Relaxed point defects in Ni2GeSi (P21/m)

Each is one defect in a periodic cell, named by the atoms that it adds and removes. Nearby atoms may have rearranged, and its site needn't be the most stable one. Unless it was free, the lattice is the bulk crystal's, which may come from another functional.

One interstitial Ni atom (Ge16Ni33Si16), relaxed in r2SCAN with the lattice free:
65
Lattice="-5.1444 -6.9134 -5.7903 -5.133 -6.9134 5.7613 -5.133 6.9134 5.7612" pbc="T T T"
Ni -5.134 -6.024 -4.08
Ge -3.53 -4.293 -3.435
Ge -6.761 -6.037 -2.418
Ni -5.159 -4.304 -1.76
Ni -7.784 -7.779 -1.152
Ni -7.767 -4.326 -1.095
Si -9.34 -9.474 -0.489
Si -9.34 -6.084 -0.489
Si -9.336 -2.64 -0.482
Si -4.188 -2.586 -0.515
Si -6.054 -7.779 0.27
Si -6.078 -4.29 0.397
Si -6.099 -0.866 0.439
Si -0.964 -0.866 0.527
Ni -7.658 -9.55 0.952
Ni -7.658 -6.009 0.952
Ni -7.653 -2.608 1.022
Ni -2.524 -2.61 1.027
Ni -7.653 0.876 1.022
Ni -2.524 0.878 1.027
Ni -5.116 -5.98 1.589
Ni -10.309 -9.516 1.672
Ni -10.309 -6.043 1.672
Ni -10.267 -2.621 1.681
Ni -5.13 -2.578 1.653
Ni -5.13 0.846 1.653
Ge -8.837 -7.779 2.27
Ge -8.663 -4.353 2.326
Ge -3.558 -4.323 2.341
Ge -8.669 -0.866 2.292
Ge -3.545 -0.866 2.325
Ge -3.558 2.591 2.341
Ni -6.616 -7.779 2.352
Ge -11.894 -2.609 3.343
Ge -11.92 -9.506 3.363
Ge -11.92 -6.053 3.363
Ge -6.744 -2.577 3.357
Ge -6.744 0.845 3.357
Ge -6.64 -5.903 3.518
Ge -6.64 4.171 3.518
Ni -10.312 -7.779 4.041
Ni -10.292 -4.341 4.001
Ni -10.274 -0.866 3.961
Ni -5.158 -0.866 4.046
Ni -5.126 -4.244 4.086
Ni -5.126 2.512 4.086
Ni -12.9 -7.779 4.68
Ni -7.74 -7.779 4.722
Ni -12.9 -4.32 4.667
Ni -7.775 -4.282 4.71
Ni -7.764 -0.866 4.668
Ni -7.775 2.55 4.71
Si -9.321 -6.06 5.247
Si -9.332 -2.595 5.221
Si -9.332 0.863 5.221
Si -14.469 -6.006 5.28
Si -11.211 -4.355 6.158
Si -6.101 -4.308 6.243
Si -6.104 -0.866 6.209
Si -6.1 2.576 6.243
Ni -7.677 -2.571 6.798
Ni -7.677 0.839 6.798
Ni -10.249 -2.665 7.351
Ge -8.749 -0.866 8.129
Ni -10.228 -0.866 9.976
